Relaxed surfaces of V2ReB2 (Pmmn)

Miller indices refer to the conventional cell with roughly a = 3.0 Å, b = 3.0 Å, c = 11.1 Å. A slab's termination, or an adsorbate's site, needn't be the most stable one. Unless it was free, the lattice is the bulk crystal's, which may come from another functional.

A (111) slab (16 B, 8 Re and 16 V atoms), relaxed in RPBE:
40
Lattice="4.2909 0 0 2.1016 11.5146 0 0 0 22.0531" pbc="T T F"
B 1.125 2.211 7.355
V 3.243 2.853 7.567
B 4.315 9.528 7.623
Re 1.132 4.449 7.755
V 2.137 10.123 7.781
B 4.348 0.936 7.981
V 2.199 0.265 8.074
Re 3.284 5.888 8.074
B 3.258 8.245 8.215
V 5.404 7.59 8.281
B 3.312 1.665 9.413
V 1.161 2.345 9.568
B 2.212 9.029 9.66
Re 3.297 3.958 9.822
V 4.343 9.709 9.82
Re 1.163 5.524 10.102
V 2.214 11.346 10.117
B 2.252 0.493 10.272
V 3.303 7.196 10.367
B 5.449 7.853 10.507
B 1.207 1.264 11.546
V 3.353 1.921 11.686
B 4.403 8.625 11.781
V 2.252 9.286 11.936
Re 1.202 3.593 11.951
Re 3.358 5.159 12.231
V 4.414 10.923 12.233
B 0.153 0.088 12.393
V 5.495 6.772 12.485
B 3.343 7.452 12.64
B 3.398 0.872 13.838
V 1.252 1.527 13.772
Re 3.372 3.229 13.979
V 4.457 8.853 13.979
B 2.308 8.181 14.072
Re 1.232 4.668 14.298
V 2.329 10.508 14.272
B 4.443 11.104 14.43
V 3.413 6.264 14.486
B 5.531 6.906 14.698

A (111) slab with N added as an adsorbate (32 B, 1 N, 16 Re and 32 V atoms), relaxed in RPBE with the first 40 atoms held:
81
Lattice="8.5818 0 0 2.1016 11.5146 0 0 0 22.0531" pbc="T T F"
B 1.125 2.211 6.105
B 5.416 2.211 6.105
V 3.243 2.853 6.317
V 7.534 2.853 6.317
B 4.315 9.528 6.373
B 8.605 9.528 6.373
Re 1.132 4.449 6.505
Re 5.423 4.449 6.505
V 2.137 10.123 6.531
V 6.428 10.123 6.531
B 4.348 0.936 6.731
B 8.639 0.936 6.731
V 2.199 0.265 6.824
V 6.49 0.265 6.824
Re 3.284 5.888 6.824
Re 7.574 5.888 6.824
V 5.404 7.59 7.031
V 9.695 7.59 7.031
B 3.258 8.245 6.965
B 7.549 8.245 6.965
B 3.312 1.665 8.163
B 7.603 1.665 8.163
V 1.161 2.345 8.318
V 5.452 2.345 8.318
B 2.212 9.029 8.41
B 6.503 9.029 8.41
Re 3.297 3.958 8.572
Re 7.588 3.958 8.572
V 4.343 9.709 8.57
V 8.634 9.709 8.57
Re 1.163 5.524 8.852
Re 5.453 5.524 8.852
V 2.214 11.346 8.867
V 6.505 11.346 8.867
B 2.252 0.493 9.022
B 6.543 0.493 9.022
V 3.303 7.196 9.117
V 7.594 7.196 9.117
B 5.449 7.853 9.257
B 9.74 7.853 9.257
B 1.202 1.267 10.281
B 5.501 1.262 10.301
V 3.36 1.92 10.425
V 7.642 1.915 10.438
B 8.697 8.627 10.539
B 4.408 8.615 10.55
Re 1.196 3.599 10.676
Re 5.49 3.592 10.699
V 2.267 9.286 10.712
V 6.536 9.282 10.712
Re 7.651 5.147 10.979
Re 3.35 5.152 10.96
V 8.708 10.918 11
V 4.414 10.952 10.961
B 0.162 0.086 11.163
B 4.44 0.092 11.161
V 5.501 6.737 11.22
V 9.786 6.774 11.231
B 3.339 7.423 11.373
B 7.638 7.442 11.388
B 3.436 0.977 12.527
V 5.574 1.515 12.536
V 1.232 1.613 12.475
B 7.704 0.839 12.59
Re 7.674 3.213 12.738
Re 3.382 3.267 12.714
V 8.753 8.843 12.748
B 2.306 8.142 12.78
B 6.62 8.122 12.786
V 4.486 8.706 12.802
Re 1.227 4.668 13.038
Re 5.542 4.631 13.057
V 2.414 10.52 13.079
V 6.539 10.527 13.061
V 3.416 6.225 13.226
V 7.721 6.243 13.237
B 8.738 11.069 13.199
B 2.325 0.009 13.386
B 5.553 6.838 13.437
B 9.833 6.897 13.449
N 4.493 10.22 13.91

A (111) slab with N added as an adsorbate (32 B, 1 N, 16 Re and 32 V atoms), relaxed in RPBE with the first 40 atoms held:
81
Lattice="8.5818 0 0 2.1016 11.5146 0 0 0 22.0531" pbc="T T F"
B 1.125 2.211 6.105
B 5.416 2.211 6.105
V 3.243 2.853 6.317
V 7.534 2.853 6.317
B 4.315 9.528 6.373
B 8.605 9.528 6.373
Re 1.132 4.449 6.505
Re 5.423 4.449 6.505
V 2.137 10.123 6.531
V 6.428 10.123 6.531
B 4.348 0.936 6.731
B 8.639 0.936 6.731
V 2.199 0.265 6.824
V 6.49 0.265 6.824
Re 3.284 5.888 6.824
Re 7.574 5.888 6.824
V 5.404 7.59 7.031
V 9.695 7.59 7.031
B 3.258 8.245 6.965
B 7.549 8.245 6.965
B 3.312 1.665 8.163
B 7.603 1.665 8.163
V 1.161 2.345 8.318
V 5.452 2.345 8.318
B 2.212 9.029 8.41
B 6.503 9.029 8.41
Re 3.297 3.958 8.572
Re 7.588 3.958 8.572
V 4.343 9.709 8.57
V 8.634 9.709 8.57
Re 1.163 5.524 8.852
Re 5.453 5.524 8.852
V 2.214 11.346 8.867
V 6.505 11.346 8.867
B 2.252 0.493 9.022
B 6.543 0.493 9.022
V 3.303 7.196 9.117
V 7.594 7.196 9.117
B 5.449 7.853 9.257
B 9.74 7.853 9.257
B 1.209 1.269 10.303
B 5.498 1.264 10.294
V 7.647 1.927 10.444
V 3.351 1.923 10.455
B 4.406 8.62 10.527
B 8.692 8.635 10.526
Re 1.193 3.61 10.674
Re 5.496 3.579 10.713
V 2.257 9.291 10.678
V 6.542 9.284 10.68
Re 3.349 5.154 11.004
Re 7.654 5.16 11.002
V 4.419 10.907 10.975
V 8.704 10.927 10.979
B 0.151 0.071 11.126
B 4.444 0.085 11.141
V 5.495 6.767 11.225
V 9.784 6.802 11.216
B 3.343 7.451 11.382
B 7.634 7.452 11.386
B 7.683 0.842 12.545
V 5.545 1.533 12.514
B 3.41 0.825 12.557
V 1.266 1.445 12.574
Re 7.729 3.185 12.747
V 4.468 8.836 12.727
V 8.747 8.864 12.72
Re 3.329 3.186 12.756
B 2.317 8.209 12.805
B 6.599 8.174 12.811
Re 5.522 4.649 13.016
V 2.331 10.496 13.01
V 6.631 10.491 13.019
Re 1.244 4.781 13.062
V 3.401 6.284 13.236
V 7.722 6.284 13.239
B 4.46 11.056 13.172
B 8.74 11.1 13.181
B 5.534 6.873 13.433
B 9.815 6.983 13.438
N 1.223 2.967 13.781

A (111) slab (32 B, 16 Re and 32 V atoms), relaxed in RPBE with the first 40 atoms held:
80
Lattice="8.5818 0 0 2.1016 11.5146 0 0 0 22.0531" pbc="T T F"
B 1.125 2.211 6.105
B 5.416 2.211 6.105
V 3.243 2.853 6.317
V 7.534 2.853 6.317
B 4.315 9.528 6.373
B 8.605 9.528 6.373
Re 1.132 4.449 6.505
Re 5.423 4.449 6.505
V 2.137 10.123 6.531
V 6.428 10.123 6.531
B 4.348 0.936 6.731
B 8.639 0.936 6.731
V 2.199 0.265 6.824
V 6.49 0.265 6.824
Re 3.284 5.888 6.824
Re 7.574 5.888 6.824
V 5.404 7.59 7.031
V 9.695 7.59 7.031
B 3.258 8.245 6.965
B 7.549 8.245 6.965
B 3.312 1.665 8.163
B 7.603 1.665 8.163
V 1.161 2.345 8.318
V 5.452 2.345 8.318
B 2.212 9.029 8.41
B 6.503 9.029 8.41
Re 3.297 3.958 8.572
Re 7.588 3.958 8.572
V 4.343 9.709 8.57
V 8.634 9.709 8.57
Re 1.163 5.524 8.852
Re 5.453 5.524 8.852
V 2.214 11.346 8.867
V 6.505 11.346 8.867
B 2.252 0.493 9.022
B 6.543 0.493 9.022
V 3.303 7.196 9.117
V 7.594 7.196 9.117
B 5.449 7.853 9.257
B 9.74 7.853 9.257
B 1.207 1.266 10.295
B 5.498 1.266 10.295
V 3.353 1.923 10.435
V 7.644 1.922 10.436
B 4.404 8.626 10.532
B 8.695 8.626 10.532
Re 1.202 3.592 10.701
Re 5.494 3.593 10.702
V 2.253 9.287 10.686
V 6.544 9.287 10.686
Re 3.359 5.16 10.982
Re 7.649 5.161 10.983
V 4.414 10.925 10.984
V 8.705 10.925 10.984
B 0.152 0.089 11.142
B 4.443 0.089 11.143
V 5.494 6.773 11.235
V 9.786 6.774 11.235
B 3.343 7.454 11.391
B 7.634 7.454 11.391
V 1.252 1.527 12.522
V 5.542 1.528 12.521
B 3.398 0.874 12.591
B 7.688 0.874 12.59
Re 3.37 3.23 12.731
Re 7.663 3.23 12.732
V 4.458 8.853 12.731
V 8.749 8.854 12.731
B 2.308 8.183 12.822
B 6.598 8.182 12.822
Re 1.232 4.67 13.047
Re 5.523 4.668 13.049
V 2.329 10.511 13.022
V 6.62 10.51 13.022
V 3.412 6.266 13.236
V 7.704 6.266 13.236
B 4.443 11.104 13.181
B 8.734 11.105 13.18
B 5.532 6.906 13.448
B 9.823 6.908 13.448
